Relaxed crystal structures

Sc3TiMnP5 (P4/nmm), relaxed in r2SCAN+rVV10:
{"group": "P4/nmm", "origin": 2, "cell": {"a": 5.138, "c": 14.566}, "sites": [["Sc", "2a", 0.75, 0.25, 0], ["Sc", "4f", 0.75, 0.25, 0.3506], ["Ti", "2c", 0.25, 0.25, 0.1771], ["Mn", "2c", 0.25, 0.25, 0.8177], ["P", "2c", 0.25, 0.25, 0.0008], ["P", "2c", 0.25, 0.25, 0.3521], ["P", "2c", 0.25, 0.25, 0.6293], ["P", "4f", 0.75, 0.25, 0.1778]]}

Sc3TiMnP5 (P63mc), relaxed in r2SCAN+rVV10:
{"group": "P6_3mc", "cell": {"a": 3.659, "c": 29.766}, "sites": [["P", "2b", "1/3", "2/3", 0], ["Mn", "2b", "1/3", "2/3", 0.5485], ["P", "2a", 0, 0, 0.0907], ["Sc", "2b", "1/3", "2/3", 0.1444], ["P", "2b", "1/3", "2/3", 0.6961], ["Sc", "2a", 0, 0, 0.249], ["P", "2b", "1/3", "2/3", 0.3008], ["Sc", "2b", "1/3", "2/3", 0.8528], ["P", "2a", 0, 0, 0.4054], ["Ti", "2b", "1/3", "2/3", 0.4511]]}

Sc3TiMnP5 (P3m1), relaxed in r2SCAN+rVV10:
{"group": "P3m1", "cell": {"a": 3.698, "c": 15.47}, "sites": [["P", "1a", 0, 0, 0], ["Mn", "1b", "1/3", "2/3", 0.0686], ["P", "1b", "1/3", "2/3", 0.2218], ["Ti", "1c", "2/3", "1/3", 0.3045], ["P", "1a", 0, 0, 0.3978], ["Sc", "1b", "1/3", "2/3", 0.4986], ["P", "1c", "2/3", "1/3", 0.5979], ["Sc", "1a", 0, 0, 0.6981], ["P", "1b", "1/3", "2/3", 0.7979], ["Sc", "1c", "2/3", "1/3", 0.8975]]}

Sc3TiMnP5 (P3m1), relaxed in r2SCAN+rVV10:
{"group": "P3m1", "cell": {"a": 3.634, "c": 15.021}, "sites": [["P", "1a", 0, 0, 0], ["Mn", "1c", "2/3", "1/3", 0.0907], ["P", "1b", "1/3", "2/3", 0.1782], ["Sc", "1c", "2/3", "1/3", 0.292], ["P", "1a", 0, 0, 0.393], ["Sc", "1b", "1/3", "2/3", 0.4984], ["P", "1c", "2/3", "1/3", 0.6016], ["Sc", "1a", 0, 0, 0.7049], ["P", "1b", "1/3", "2/3", 0.81], ["Ti", "1c", "2/3", "1/3", 0.9009]]}

Sc3TiMnP5 (P3m1), relaxed in r2SCAN+rVV10:
{"group": "P3m1", "cell": {"a": 3.642, "c": 30.051}, "sites": [["P", "1a", 0, 0, 0], ["Mn", "1c", "2/3", "1/3", 0.0458], ["P", "1b", "1/3", "2/3", 0.0894], ["Sc", "1c", "2/3", "1/3", 0.1462], ["P", "1a", 0, 0, 0.1966], ["Sc", "1b", "1/3", "2/3", 0.2494], ["P", "1c", "2/3", "1/3", 0.3008], ["Sc", "1a", 0, 0, 0.353], ["P", "1b", "1/3", "2/3", 0.4048], ["Sc", "1c", "2/3", "1/3", 0.4568], ["P", "1a", 0, 0, 0.5089], ["Sc", "1b", "1/3", "2/3", 0.5608], ["P", "1c", "2/3", "1/3", 0.613], ["Sc", "1a", 0, 0, 0.6643], ["P", "1b", "1/3", "2/3", 0.717], ["Ti", "1c", "2/3", "1/3", 0.7625], ["P", "1a", 0, 0, 0.8115], ["Mn", "1c", "2/3", "1/3", 0.8574], ["P", "1b", "1/3", "2/3", 0.9035], ["Ti", "1c", "2/3", "1/3", 0.9515]]}

Sc3TiMnP5 (P4/nmm), relaxed in r2SCAN+rVV10:
{"group": "P4/nmm", "origin": 2, "cell": {"a": 3.69, "c": 26.274}, "sites": [["Mn", "2a", 0.75, 0.25, 0], ["P", "2c", 0.25, 0.25, 0.0548], ["Ti", "2c", 0.25, 0.25, 0.1521], ["P", "2c", 0.25, 0.25, 0.8533], ["P", "2c", 0.25, 0.25, 0.2461], ["Sc", "2c", 0.25, 0.25, 0.7527], ["Sc", "2c", 0.25, 0.25, 0.3483], ["P", "2c", 0.25, 0.25, 0.6523], ["P", "2c", 0.25, 0.25, 0.4492], ["Sc", "2c", 0.25, 0.25, 0.5506]]}

Sc3TiMnP5 (P3m1), relaxed in r2SCAN+rVV10:
{"group": "P3m1", "cell": {"a": 3.644, "c": 120.404}, "sites": [["P", "1a", 0, 0, 0], ["Mn", "1c", "2/3", "1/3", 0.0115], ["P", "1b", "1/3", "2/3", 0.0224], ["Sc", "1c", "2/3", "1/3", 0.0365], ["P", "1a", 0, 0, 0.0491], ["Sc", "1b", "1/3", "2/3", 0.0623], ["P", "1c", "2/3", "1/3", 0.0751], ["Sc", "1a", 0, 0, 0.0881], ["P", "1b", "1/3", "2/3", 0.1011], ["Sc", "1c", "2/3", "1/3", 0.114], ["P", "1a", 0, 0, 0.127], ["Sc", "1b", "1/3", "2/3", 0.14], ["P", "1c", "2/3", "1/3", 0.153], ["Sc", "1a", 0, 0, 0.166], ["P", "1b", "1/3", "2/3", 0.179], ["Sc", "1c", "2/3", "1/3", 0.192], ["P", "1a", 0, 0, 0.205], ["Sc", "1b", "1/3", "2/3", 0.218], ["P", "1c", "2/3", "1/3", 0.231], ["Sc", "1a", 0, 0, 0.244], ["P", "1b", "1/3", "2/3", 0.257], ["Sc", "1c", "2/3", "1/3", 0.2699], ["P", "1a", 0, 0, 0.2829], ["Sc", "1b", "1/3", "2/3", 0.2959], ["P", "1c", "2/3", "1/3", 0.3089], ["Sc", "1a", 0, 0, 0.3219], ["P", "1b", "1/3", "2/3", 0.3349], ["Sc", "1c", "2/3", "1/3", 0.3479], ["P", "1a", 0, 0, 0.3609], ["Sc", "1b", "1/3", "2/3", 0.3739], ["P", "1c", "2/3", "1/3", 0.3869], ["Sc", "1a", 0, 0, 0.3999], ["P", "1b", "1/3", "2/3", 0.4129], ["Sc", "1c", "2/3", "1/3", 0.4258], ["P", "1a", 0, 0, 0.4388], ["Sc", "1b", "1/3", "2/3", 0.4518], ["P", "1c", "2/3", "1/3", 0.4648], ["Sc", "1a", 0, 0, 0.4778], ["P", "1b", "1/3", "2/3", 0.4908], ["Sc", "1c", "2/3", "1/3", 0.5038], ["P", "1a", 0, 0, 0.5168], ["Sc", "1b", "1/3", "2/3", 0.5298], ["P", "1c", "2/3", "1/3", 0.5428], ["Sc", "1a", 0, 0, 0.5558], ["P", "1b", "1/3", "2/3", 0.5688], ["Sc", "1c", "2/3", "1/3", 0.5817], ["P", "1a", 0, 0, 0.5947], ["Sc", "1b", "1/3", "2/3", 0.6077], ["P", "1c", "2/3", "1/3", 0.6207], ["Sc", "1a", 0, 0, 0.6335], ["P", "1b", "1/3", "2/3", 0.6466], ["Ti", "1c", "2/3", "1/3", 0.658], ["P", "1a", 0, 0, 0.6703], ["Mn", "1c", "2/3", "1/3", 0.6817], ["P", "1b", "1/3", "2/3", 0.6932], ["Ti", "1c", "2/3", "1/3", 0.7052], ["P", "1a", 0, 0, 0.7173], ["Mn", "1c", "2/3", "1/3", 0.7288], ["P", "1b", "1/3", "2/3", 0.7403], ["Ti", "1c", "2/3", "1/3", 0.7523], ["P", "1a", 0, 0, 0.7644], ["Mn", "1c", "2/3", "1/3", 0.7759], ["P", "1b", "1/3", "2/3", 0.7874], ["Ti", "1c", "2/3", "1/3", 0.7995], ["P", "1a", 0, 0, 0.8115], ["Mn", "1c", "2/3", "1/3", 0.823], ["P", "1b", "1/3", "2/3", 0.8345], ["Ti", "1c", "2/3", "1/3", 0.8466], ["P", "1a", 0, 0, 0.8586], ["Mn", "1c", "2/3", "1/3", 0.8701], ["P", "1b", "1/3", "2/3", 0.8816], ["Ti", "1c", "2/3", "1/3", 0.8937], ["P", "1a", 0, 0, 0.9058], ["Mn", "1c", "2/3", "1/3", 0.9173], ["P", "1b", "1/3", "2/3", 0.9287], ["Ti", "1c", "2/3", "1/3", 0.9408], ["P", "1a", 0, 0, 0.9528], ["Mn", "1c", "2/3", "1/3", 0.9644], ["P", "1b", "1/3", "2/3", 0.9759], ["Ti", "1c", "2/3", "1/3", 0.9879]]}

Sc3TiMnP5 (Pm), relaxed in r2SCAN+rVV10:
{"group": "Pm", "cell": {"a": 6.354, "b": 3.662, "c": 29.944, "beta": 89.98}, "sites": [["P", "1a", 0, 0, 0], ["P", "1b", 0.5013, 0.5, 0.0011], ["Mn", "1a", 0.6709, 0, 0.0491], ["Ti", "1b", 0.1684, 0.5, 0.0481], ["P", "1a", 0.3382, 0, 0.0945], ["P", "1b", 0.8398, 0.5, 0.0942], ["Sc", "1a", 0.6727, 0, 0.1507], ["Sc", "1b", 0.173, 0.5, 0.1511], ["P", "1a", 0.0054, 0, 0.201], ["P", "1b", 0.5064, 0.5, 0.201], ["Sc", "1a", 0.3391, 0, 0.2538], ["Sc", "1b", 0.8393, 0.5, 0.2538], ["P", "1a", 0.6722, 0, 0.305], ["P", "1b", 0.1722, 0.5, 0.305], ["Sc", "1a", 0.0052, 0, 0.3572], ["Sc", "1b", 0.5054, 0.5, 0.3571], ["P", "1a", 0.3385, 0, 0.4089], ["P", "1b", 0.8384, 0.5, 0.4089], ["Sc", "1a", 0.6713, 0, 0.4608], ["Sc", "1b", 0.1716, 0.5, 0.4607], ["P", "1a", 0.0048, 0, 0.5128], ["P", "1b", 0.5045, 0.5, 0.5128], ["Sc", "1a", 0.3374, 0, 0.5644], ["Sc", "1b", 0.8378, 0.5, 0.5642], ["P", "1a", 0.6714, 0, 0.6167], ["P", "1b", 0.1704, 0.5, 0.6169], ["Sc", "1a", 0.0049, 0, 0.6682], ["Sc", "1b", 0.503, 0.5, 0.6672], ["P", "1a", 0.3384, 0, 0.7217], ["P", "1b", 0.8361, 0.5, 0.7208], ["Ti", "1a", 0.6689, 0, 0.764], ["Mn", "1b", 0.1682, 0.5, 0.7644], ["P", "1a", -0.0011, 0, 0.8139], ["P", "1b", 0.501, 0.5, 0.814], ["Mn", "1a", 0.6675, 0, 0.8601], ["Ti", "1b", 0.1693, 0.5, 0.8601], ["P", "1a", 0.3354, 0, 0.9076], ["P", "1b", 0.8359, 0.5, 0.9066], ["Ti", "1a", 0.6669, 0, 0.9541], ["Mn", "1b", 0.1689, 0.5, 0.9543]]}

Sc3TiMnP5 (P63/mmc), relaxed in r2SCAN+rVV10:
{"group": "P6_3/mmc", "cell": {"a": 3.643, "c": 60.352}, "sites": [["P", "2a", 0, 0, 0], ["Sc", "4f", "1/3", "2/3", 0.0258], ["P", "4f", "1/3", "2/3", 0.5518], ["Sc", "4e", 0, 0, 0.0774], ["P", "4f", "1/3", "2/3", 0.1036], ["Sc", "4f", "1/3", "2/3", 0.6288], ["P", "4e", 0, 0, 0.157], ["Mn", "4f", "1/3", "2/3", 0.679], ["P", "4f", "1/3", "2/3", 0.2023], ["Ti", "4f", "1/3", "2/3", 0.7259], ["P", "2b", 0, 0, 0.25]]}

Sc3TiMnP5 (P63/mmc), relaxed in r2SCAN+rVV10:
{"group": "P6_3/mmc", "cell": {"a": 3.65, "c": 59.353}, "sites": [["P", "2a", 0, 0, 0], ["Sc", "4f", "1/3", "2/3", 0.0263], ["P", "4f", "1/3", "2/3", 0.5526], ["Sc", "4e", 0, 0, 0.0788], ["P", "4f", "1/3", "2/3", 0.1052], ["Sc", "4f", "1/3", "2/3", 0.6312], ["P", "4e", 0, 0, 0.1578], ["Ti", "4f", "1/3", "2/3", 0.1808], ["P", "4f", "1/3", "2/3", 0.7057], ["Mn", "4f", "1/3", "2/3", 0.2276], ["P", "2b", 0, 0, 0.25]]}

Sc3TiMnP5 (P-3m1), relaxed in r2SCAN+rVV10:
{"group": "P-3m1", "cell": {"a": 3.652, "c": 29.91}, "sites": [["P", "1a", 0, 0, 0], ["Sc", "2d", "1/3", "2/3", 0.0522], ["P", "2d", "1/3", "2/3", 0.8956], ["Sc", "2c", 0, 0, 0.1564], ["P", "2d", "1/3", "2/3", 0.2087], ["Sc", "2d", "1/3", "2/3", 0.7399], ["P", "2c", 0, 0, 0.3129], ["Ti", "2d", "1/3", "2/3", 0.3585], ["P", "2d", "1/3", "2/3", 0.5922], ["Mn", "2d", "1/3", "2/3", 0.4562], ["P", "1b", 0, 0, 0.5]]}

Sc3TiMnP5 (P-6m2), relaxed in r2SCAN+rVV10:
{"group": "P-6m2", "cell": {"a": 3.654, "c": 59.336}, "sites": [["P", "1a", 0, 0, 0], ["Mn", "2h", "1/3", "2/3", 0.0222], ["P", "2i", "2/3", "1/3", 0.0443], ["Mn", "2h", "1/3", "2/3", 0.0672], ["P", "2g", 0, 0, 0.0892], ["Ti", "2h", "1/3", "2/3", 0.114], ["P", "2i", "2/3", "1/3", 0.137], ["Sc", "2g", 0, 0, 0.1637], ["P", "2h", "1/3", "2/3", 0.1895], ["Sc", "2i", "2/3", "1/3", 0.216], ["P", "2g", 0, 0, 0.2421], ["Sc", "2h", "1/3", "2/3", 0.2685], ["P", "2i", "2/3", "1/3", 0.2947], ["Sc", "2g", 0, 0, 0.321], ["P", "2h", "1/3", "2/3", 0.3473], ["Sc", "2i", "2/3", "1/3", 0.3734], ["P", "2g", 0, 0, 0.3999], ["Sc", "2h", "1/3", "2/3", 0.4256], ["P", "2i", "2/3", "1/3", 0.4525], ["Ti", "2g", 0, 0, 0.4754], ["P", "1d", "1/3", "2/3", 0.5]]}

Sc3TiMnP5 (R-3m), relaxed in r2SCAN+rVV10:
{"group": "R-3m", "cell": {"a": 3.65, "c": 178.524}, "sites": [["Mn", "3a", 0, 0, 0], ["P", "6c", 0, 0, 0.341], ["Ti", "6c", 0, 0, 0.0159], ["P", "6c", 0, 0, 0.6902], ["Sc", "6c", 0, 0, 0.3657], ["P", "6c", 0, 0, 0.041], ["Sc", "6c", 0, 0, 0.7165], ["P", "6c", 0, 0, 0.3919], ["Sc", "6c", 0, 0, 0.0673], ["P", "6c", 0, 0, 0.7427], ["Sc", "6c", 0, 0, 0.4181], ["P", "6c", 0, 0, 0.0935], ["Sc", "6c", 0, 0, 0.7689], ["P", "6c", 0, 0, 0.4443], ["Sc", "6c", 0, 0, 0.1196], ["P", "6c", 0, 0, 0.7951], ["Ti", "6c", 0, 0, 0.4695], ["P", "6c", 0, 0, 0.1444], ["Mn", "6c", 0, 0, 0.4851], ["P", "6c", 0, 0, 0.8261], ["Mn", "3b", 0, 0, 0.5]]}

Sc3TiMnP5 (R3m), relaxed in r2SCAN+rVV10:
{"group": "R3m", "cell": {"a": 3.65, "c": 133.525}, "sites": [["Mn", "3a", 0, 0, 0], ["P", "3a", 0, 0, 0.6763], ["Mn", "3a", 0, 0, 0.0199], ["P", "3a", 0, 0, 0.3631], ["Ti", "3a", 0, 0, 0.0408], ["P", "3a", 0, 0, 0.7177], ["Sc", "3a", 0, 0, 0.3962], ["P", "3a", 0, 0, 0.0744], ["Sc", "3a", 0, 0, 0.7528], ["P", "3a", 0, 0, 0.4311], ["Sc", "3a", 0, 0, 0.1094], ["P", "3a", 0, 0, 0.7878], ["Sc", "3a", 0, 0, 0.4661], ["P", "3a", 0, 0, 0.1445], ["Ti", "3a", 0, 0, 0.8216], ["P", "3a", 0, 0, 0.4987], ["Sc", "3a", 0, 0, 0.1772], ["P", "3a", 0, 0, 0.8554], ["Sc", "3a", 0, 0, 0.5339], ["P", "3a", 0, 0, 0.2121], ["Sc", "3a", 0, 0, 0.8905], ["P", "3a", 0, 0, 0.5689], ["Sc", "3a", 0, 0, 0.2472], ["P", "3a", 0, 0, 0.9256], ["Sc", "3a", 0, 0, 0.6038], ["P", "3a", 0, 0, 0.2823], ["Ti", "3a", 0, 0, 0.9592], ["P", "3a", 0, 0, 0.6369], ["Mn", "3a", 0, 0, 0.9801], ["P", "3a", 0, 0, 0.3237]]}
